Relaxed surfaces of MoSc3N4 (I-43m)

Miller indices refer to the conventional cell with roughly a = 8.8 Å. A slab's termination, or an adsorbate's site, needn't be the most stable one. Unless it was free, the lattice is the bulk crystal's, which may come from another functional.

A (100) slab (12 Mo, 48 N and 36 Sc atoms), relaxed in r2SCAN:
96
Lattice="8.8648 0 0 0 8.8648 0 0 0 26.061" pbc="T T F"
N 3.321 3.321 7.404
N 5.544 5.544 7.404
N 1.108 1.108 7.488
Sc 3.348 1.134 7.516
Sc 7.727 1.137 7.506
N 5.522 1.174 7.53
Sc 1.134 3.348 7.516
N 7.691 3.342 7.53
N 1.174 5.522 7.53
Sc 7.731 5.516 7.516
Sc 1.137 7.727 7.506
N 3.342 7.691 7.53
Sc 5.516 7.731 7.516
N 7.757 7.757 7.488
Mo 5.396 3.469 7.766
Mo 3.469 5.396 7.766
Mo 3.442 3.442 9.621
Mo 5.423 5.423 9.621
Sc 1.117 1.117 9.675
Sc 5.561 1.093 9.723
N 7.774 1.091 9.717
N 3.344 1.155 9.665
N 1.155 3.344 9.665
Sc 7.772 3.304 9.723
N 7.71 5.521 9.665
Sc 1.093 5.561 9.723
N 5.521 7.71 9.665
Sc 7.748 7.748 9.675
N 1.091 7.774 9.717
Sc 3.304 7.772 9.723
N 5.59 3.275 9.776
N 3.275 5.59 9.776
N 1.148 1.148 11.881
Sc 3.325 1.12 11.915
N 5.581 1.085 11.942
Sc 1.12 3.325 11.915
N 3.336 3.336 11.9
Sc 5.548 3.316 11.928
N 7.78 3.284 11.942
Sc 3.316 5.548 11.928
N 5.529 5.529 11.9
Sc 7.745 5.54 11.915
N 1.085 5.581 11.942
Sc 5.54 7.745 11.915
N 7.716 7.716 11.881
N 3.284 7.78 11.942
Mo 7.892 0.972 12.056
Mo 0.972 7.892 12.056
Mo 0.972 0.972 14.005
Mo 7.892 7.892 14.005
N 3.284 1.085 14.119
Sc 5.54 1.12 14.146
N 1.085 3.284 14.119
Sc 3.316 3.316 14.133
Sc 7.745 3.325 14.146
Sc 1.12 5.54 14.146
Sc 5.548 5.548 14.133
N 7.78 5.581 14.119
Sc 3.325 7.745 14.146
N 5.581 7.78 14.119
N 7.716 1.148 14.18
N 5.529 3.336 14.161
N 3.336 5.529 14.161
N 1.148 7.716 14.18
N 1.091 1.091 16.344
Sc 3.304 1.093 16.338
Sc 1.093 3.304 16.338
N 3.275 3.275 16.285
N 5.59 5.59 16.285
Sc 7.772 5.561 16.338
Sc 5.561 7.772 16.338
N 7.774 7.774 16.344
Sc 7.748 1.117 16.386
N 5.521 1.155 16.396
N 7.71 3.344 16.396
Mo 5.423 3.442 16.44
Mo 3.442 5.423 16.44
N 1.155 5.521 16.396
Sc 1.117 7.748 16.386
N 3.344 7.71 16.396
Mo 3.469 3.469 18.295
Mo 5.396 5.396 18.295
Sc 5.516 1.134 18.545
N 3.342 1.174 18.531
N 1.174 3.342 18.531
Sc 7.731 3.348 18.545
Sc 1.134 5.516 18.545
N 7.691 5.522 18.531
Sc 3.348 7.731 18.545
N 5.522 7.691 18.531
Sc 1.137 1.137 18.555
N 7.757 1.108 18.573
Sc 7.727 7.727 18.555
N 1.108 7.757 18.573
N 5.544 3.321 18.657
N 3.321 5.544 18.657
